Relaxed structures: amorphous Fe66Ta19B15

A learned potential made each cell by melting and quenching, and DFT then relaxed it at 0 K.

A cell of the glass, with its volume free (15 B, 66 Fe and 19 Ta atoms), relaxed in r2SCAN:
100
Lattice="10.6308 0 0 0 10.6308 0 0 0 10.6308" pbc="T T T"
Fe 5.424 6.225 0.037
Fe 7.86 7.509 0.157
Fe 5.195 3.648 0.259
Ta 6.392 1.069 0.452
Ta 1.601 8.389 0.528
Fe 8.213 3.212 0.807
Fe 2.97 5.244 0.914
Fe 9.137 1.016 1.056
Ta 3.056 2.216 1.114
Fe 7.493 5.464 1.111
Fe 0.988 0.401 1.271
Fe 10.224 6.455 1.298
Fe 9.692 9.108 1.329
Ta 3.819 9.989 1.264
B 6.182 7.462 1.445
Ta 0.162 3.647 1.58
Fe 4 7.327 1.732
Fe 7.252 9.513 1.791
Fe 6.155 2.706 2.318
B 4.268 3.93 2.286
B 7.475 0.872 2.594
B 7.397 4.143 2.602
Fe 5.64 5.553 2.608
Fe 1.772 6.62 2.737
Fe 7.834 7.211 2.729
Fe 1.704 9.264 2.982
Fe 5.348 0.402 3.149
Fe 8.811 2.63 3.105
Fe 9.003 5.137 3.097
B 3.608 5.662 3.138
Fe 9.448 0.076 3.232
Fe 0.575 1.668 3.23
Fe 10.349 7.806 3.223
Fe 5.516 8.431 3.185
Fe 2.773 0.788 3.296
B 8.683 8.835 3.42
Ta 2.268 3.734 3.491
B 3.802 9.637 3.653
Fe 4.518 2.453 3.88
B 10.467 3.541 3.951
Fe 0.339 5.568 4.245
Fe 3.411 7.688 4.194
Fe 7.155 9.829 4.253
B 4.411 4.618 4.371
Fe 7.28 1.585 4.478
B 0.626 10.498 4.654
Ta 6.597 3.933 4.8
B 3.949 0.736 5.058
Fe 2.717 5.619 5.229
Ta 5.677 6.678 5.32
Ta 8.774 6.873 5.257
Fe 9.408 9.502 5.314
Fe 2.545 9.797 5.321
Fe 1.899 1.441 5.423
Ta 1.01 7.967 5.375
Fe 9.156 4.234 5.485
Fe 4.853 9.34 5.517
Ta 9.873 1.622 5.57
Fe 0.974 3.652 5.767
B 7.774 0.299 5.974
Fe 5.724 1 6.054
Ta 3.62 3.038 6.131
Fe 7.119 8.937 6.423
Fe 0.386 5.931 6.653
Fe 7.363 4.904 6.904
Fe 0.651 10.406 6.914
Fe 7.83 2.296 6.98
Fe 4.871 4.962 6.983
B 7.341 6.945 6.994
Ta 3.355 7.171 7.078
Ta 3.461 0.343 7.432
Fe 9.951 8.304 7.432
Fe 2.195 4.592 7.561
Fe 8.778 10.483 7.614
Fe 1.367 2.072 7.756
Ta 9.982 3.797 7.931
Fe 4.998 9.001 7.946
B 9.963 1.468 7.966
Ta 5.645 2.611 8.146
Fe 8.937 6.238 8.228
Fe 5.823 6.743 8.327
Fe 6.533 0.155 8.384
Fe 1.79 8.805 8.357
Fe 7.606 8.34 8.584
Fe 3.339 2.719 9.085
Ta 1.169 6.293 9.087
Fe 3.911 5.124 9.162
Fe 8.344 1.771 9.354
Ta 7.168 4.682 9.369
B 3.453 9.478 9.518
Ta 10.44 10.309 9.544
Fe 4.481 0.687 9.7
Fe 2.14 0.448 9.751
Fe 3.569 7.461 9.75
Fe 1.518 3.961 9.93
Fe 9.969 7.776 9.865
Fe 0.14 2.142 10.02
Fe 9.69 4.962 10.232
Fe 8.074 9.921 10.168
Fe 5.662 8.848 10.328

A cell of the glass, with its volume free (15 B, 66 Fe and 19 Ta atoms), relaxed in r2SCAN:
100
Lattice="10.6516 0 0 0 10.6516 0 0 0 10.6516" pbc="T T T"
Ta 2.239 10.632 0.01
B 8.534 0.94 0.084
B 7.81 2.552 0.196
Fe 0.951 3.428 0.261
B 3.555 8.846 0.673
Fe 3.315 6.764 0.819
Fe 5.303 5.205 1.015
Fe 5.448 7.893 1.024
Fe 1.377 8.418 1.122
B 0.85 1.379 1.212
Fe 9.633 2.341 1.25
B 7.498 7.755 1.158
Fe 7.427 9.79 1.216
Fe 4.939 0.076 1.304
Ta 10.049 10.182 1.266
Ta 2.993 2.248 1.455
Fe 5.565 2.658 1.465
Fe 2.676 4.648 1.735
Fe 7.632 3.952 1.846
Fe 7.522 1.329 1.929
Ta 9.574 7.276 2.1
Ta 10.349 4.596 2.486
Fe 7.022 6.234 2.503
Fe 3.703 9.179 2.674
Ta 1.772 6.804 2.936
Fe 0.73 2.447 3.009
Ta 1.649 0.062 3.106
Fe 4.478 6.955 3.144
Fe 6.583 8.42 3.181
Ta 5.104 4.597 3.44
Fe 8.528 9.956 3.559
Ta 6.027 0.186 3.739
Fe 4.066 2.182 3.746
Ta 8.888 2.12 3.778
Fe 0.118 8.819 3.987
Fe 6.531 2.74 4.109
Fe 8.152 4.804 4.129
Ta 2.196 4.368 4.291
Fe 10.392 6.087 4.511
Fe 8.546 7.492 4.489
Fe 2.432 8.599 4.68
Fe 3.549 0.203 4.837
Fe 4.791 8.63 4.914
Fe 10.51 0.748 4.996
Fe 2.01 2.029 5.191
Fe 6.374 6.607 5.305
B 1.429 6.856 5.278
B 6.501 4.53 5.361
B 5.382 1.619 5.532
Ta 10.435 3.718 5.522
Fe 4.625 3.478 5.74
Ta 3.667 6.247 5.677
Fe 6.936 8.996 5.769
Fe 9.196 9.639 5.83
Fe 7.55 0.868 5.963
Fe 7.806 3.273 6.336
B 3.428 9.454 6.306
Fe 8.744 5.591 6.426
Fe 1.367 10.25 6.425
B 9.34 1.838 6.451
B 8.362 7.608 6.485
Fe 10.5 7.752 6.507
Fe 5.238 10.511 6.488
Fe 0.924 5.659 6.851
Fe 2.201 7.997 7.027
Fe 3.696 1.598 7.091
Fe 0.667 1.896 7.226
Ta 2.479 3.846 7.18
Ta 5.593 5.008 7.508
Ta 4.922 8.093 7.617
Fe 9.772 0.209 7.729
Fe 6.018 2.218 7.763
Fe 7.189 6.91 8.014
Fe 8.745 8.732 8.117
Fe 7.059 10.315 8.084
Fe 3.121 10.199 8.207
Fe 10.498 3.854 8.319
B 5.1 0.438 8.437
Fe 3.086 6.039 8.355
B 1.207 0.398 8.489
Fe 7.966 4.515 8.47
B 1.213 6.922 8.455
Fe 8.379 2.059 8.652
Fe 9.798 6.398 8.696
Ta 0.424 8.992 9.126
Fe 2.107 2.19 9.156
Fe 2.852 8.062 9.514
Fe 5.2 6.558 9.679
Fe 10.497 1.255 9.846
Fe 4.839 9.612 9.839
B 8.767 10.137 9.765
Fe 4.314 1.659 9.856
Ta 3.642 4.214 9.949
Fe 6.949 8.56 9.85
Fe 6.336 3.669 9.958
Fe 6.545 0.927 10.107
Fe 9.143 8.013 10.467
Fe 9.258 4.357 10.558
Ta 0.886 6.102 10.635
Fe 7.479 6.058 10.57

A cell of the glass, with its volume free (15 B, 66 Fe and 19 Ta atoms), relaxed in r2SCAN:
100
Lattice="10.6371 0 0 0 10.6371 0 0 0 10.6371" pbc="T T T"
Fe 7.439 5.729 0.046
Fe 0.86 5.499 0.087
Fe 6.766 8.223 0.129
Fe 5.376 4.235 0.181
Fe 4.27 0.379 0.291
Fe 2.192 1.663 0.252
Fe 8.64 1.972 0.305
Ta 9.503 7.072 0.271
B 7.445 3.7 0.393
Fe 2.532 7.242 0.678
Fe 0.202 0.398 0.837
Ta 2.734 4.343 1.088
Fe 6.667 0.357 1.202
Ta 5.081 6.537 1.34
Fe 4.65 9.035 1.262
Fe 0.675 8.548 1.366
Fe 0.386 3.076 1.483
Fe 8.985 9.557 1.502
B 6.603 4.768 1.722
Ta 4.371 2.219 1.941
Fe 6.785 2.729 2.215
Ta 8.895 4.537 2.19
Fe 7.607 6.714 2.212
B 2.094 1.911 2.266
Ta 0.771 5.959 2.504
Ta 2.485 10.087 2.502
Ta 8.987 1.322 2.748
Ta 6.819 8.974 2.781
Fe 3.087 7.289 2.929
B 0.006 9.99 2.889
Fe 9.548 7.815 3.019
Fe 4.463 4.63 3.121
B 4.511 8.787 3.322
Fe 4.964 0.234 3.384
Fe 2.306 3.596 3.435
Fe 0.655 1.331 3.511
Fe 6.622 5.124 3.786
Fe 1.091 8.122 3.952
Ta 10.571 3.646 4.234
Fe 6.984 0.857 4.421
Fe 7.893 3.159 4.391
Fe 5.093 6.909 4.37
Ta 2.988 1.463 4.511
Fe 8.75 9.807 4.543
Fe 5.423 2.95 4.73
B 8.485 5.134 4.714
Fe 10.193 6.121 4.691
Fe 7.796 7.328 4.802
Ta 2.421 5.661 4.879
Fe 5.858 9.299 5.015
B 9.937 8.118 5.066
Ta 3.294 8.882 5.282
Ta 0.716 10.222 5.328
Fe 9.359 1.499 5.469
Fe 4.605 4.992 5.972
Fe 5.043 0.923 6.059
Fe 6.912 4.784 6.22
B 0.481 5.009 6.22
Fe 9.22 3.893 6.415
Fe 7.33 2.195 6.567
Fe 0.998 2.787 6.557
Fe 6.02 7.473 6.555
Ta 0.888 7.353 6.66
Fe 2.539 0.577 6.785
Fe 3.432 2.903 6.803
Fe 8.833 6.248 6.804
Fe 9.336 8.643 6.902
Ta 7.327 10.068 6.944
Fe 3.619 6.94 7.238
Fe 4.722 9.603 7.386
Fe 9.889 0.274 7.453
Fe 2.19 4.965 7.531
Fe 5.603 3.146 7.826
Fe 2.296 9.244 7.909
B 5.906 1.017 8.004
B 4.167 4.662 7.998
Fe 10.483 5.084 8.227
Fe 9.842 2.58 8.311
B 6.139 8.391 8.423
B 9.957 7.115 8.503
Fe 3.926 0.859 8.653
Fe 7.855 1.322 8.717
Fe 7.765 3.915 8.699
Ta 6.022 6.01 8.656
Fe 8.045 7.977 8.739
Fe 1.306 1.045 8.774
B 8.633 5.912 8.978
Fe 1.552 7.164 9.153
Ta 10.617 9.219 9.26
Fe 1.354 3.569 9.366
B 9.85 0.849 9.531
Fe 3.726 3.09 9.518
Ta 4.145 8.21 9.543
Fe 6.065 10.18 9.474
Fe 3.451 5.649 9.642
Fe 8.371 10.056 9.988
Fe 6.072 2.062 10.166
B 0.065 2.214 10.261
Fe 9.554 4.199 10.304
Fe 2.25 9.77 10.401

A cell of the glass, with its volume free (15 B, 66 Fe and 19 Ta atoms), relaxed in r2SCAN:
100
Lattice="10.5944 0 0 0 10.5944 0 0 0 10.5944" pbc="T T T"
Fe 0.678 7.317 0.211
Fe 4.662 4.024 0.342
B 2.035 1.612 0.564
Ta 0.463 10.395 0.61
Fe 6.442 2.477 0.692
Fe 5.751 6.093 0.669
Ta 3.246 6.379 0.665
Fe 4.844 8.982 0.946
Fe 6.829 0.016 1.075
Ta 7.273 7.85 1.184
Fe 3.137 10.521 1.152
Fe 0.051 2.407 1.287
Ta 2.221 3.807 1.474
Fe 8.516 1.56 1.583
Fe 10.226 4.775 1.635
Fe 4.047 2.1 1.726
Fe 8.918 9.584 1.744
Ta 7.753 4.452 1.882
B 1.202 6.11 2.073
Fe 9.713 7.041 2.093
B 5.058 0.308 2.196
Ta 2.027 8.405 2.401
B 10.098 0.758 2.674
Fe 4.608 7.396 2.681
Ta 5.121 4.445 2.892
Ta 1.744 1.084 3.031
Fe 6.509 1.869 3.079
Fe 6.399 9.41 3.098
Fe 2.829 5.787 3.323
Fe 6.784 6.509 3.315
Fe 10.558 9.419 3.439
Fe 8.288 0.247 3.593
Fe 0.931 4.394 3.609
Fe 3.901 9.69 3.6
B 4.475 1.286 3.654
Ta 9.5 2.843 3.829
Fe 3.277 3.013 3.818
Fe 8.549 8.117 3.983
B 7.157 3.7 4.066
Fe 8.827 5.524 4.131
Fe 0.545 7.006 4.182
B 4.733 6.273 4.391
Fe 3.07 7.54 4.882
Fe 5.614 8.14 4.88
Fe 10.524 0.698 5.028
Fe 5.678 0.12 5.127
Fe 1.73 9.451 5.164
Fe 3.222 0.815 5.278
Fe 1.524 2.861 5.325
Fe 3.677 4.761 5.322
Fe 6.314 5.294 5.305
B 1.842 5.618 5.265
Fe 7.92 1.55 5.541
Ta 5.537 2.704 5.546
B 9.566 6.882 5.611
Fe 7.745 9.71 5.628
B 4.048 9.35 5.757
Fe 8.204 3.786 5.93
Fe 10.514 4.965 5.868
Fe 9.972 8.884 5.991
Fe 7.438 7.325 6.203
B 8.57 5.614 6.391
Fe 10.243 2.623 6.628
Fe 1.109 7.188 6.621
Ta 4.521 6.728 6.872
Fe 1.436 0.673 7.065
Fe 3.245 2.626 7.112
B 4.621 4.295 7.08
Fe 9.507 0.449 7.237
Fe 5.782 8.993 7.185
Fe 6.954 0.604 7.514
Ta 1.983 4.715 7.49
Fe 6.778 4.975 7.548
Ta 4.373 0.481 7.582
Fe 2.926 8.934 7.558
Fe 9.335 6.973 7.726
Fe 8.295 9.101 7.918
Fe 8.224 2.588 7.98
Fe 9.842 4.422 8.253
Ta 5.707 2.813 8.631
Ta 0.447 9.126 8.55
B 0.423 6.423 8.667
Fe 2.382 6.917 8.791
Ta 6.864 7.121 8.86
Fe 4.49 5.277 8.983
Ta 0.507 2.083 9.162
Fe 2.44 0.424 9.353
Fe 4.568 7.792 9.358
Fe 3.119 2.725 9.546
Fe 6.285 9.693 9.464
B 4.11 9.776 9.601
Ta 8.551 0.499 9.713
Fe 6.967 4.672 9.891
Fe 1.342 5.03 9.941
Fe 9.092 8.535 10.12
Ta 9.162 5.942 10.207
Fe 8.629 3.112 10.32
Fe 2.491 8.773 10.29
Fe 4.889 0.947 10.387
B 10.419 3.899 10.391
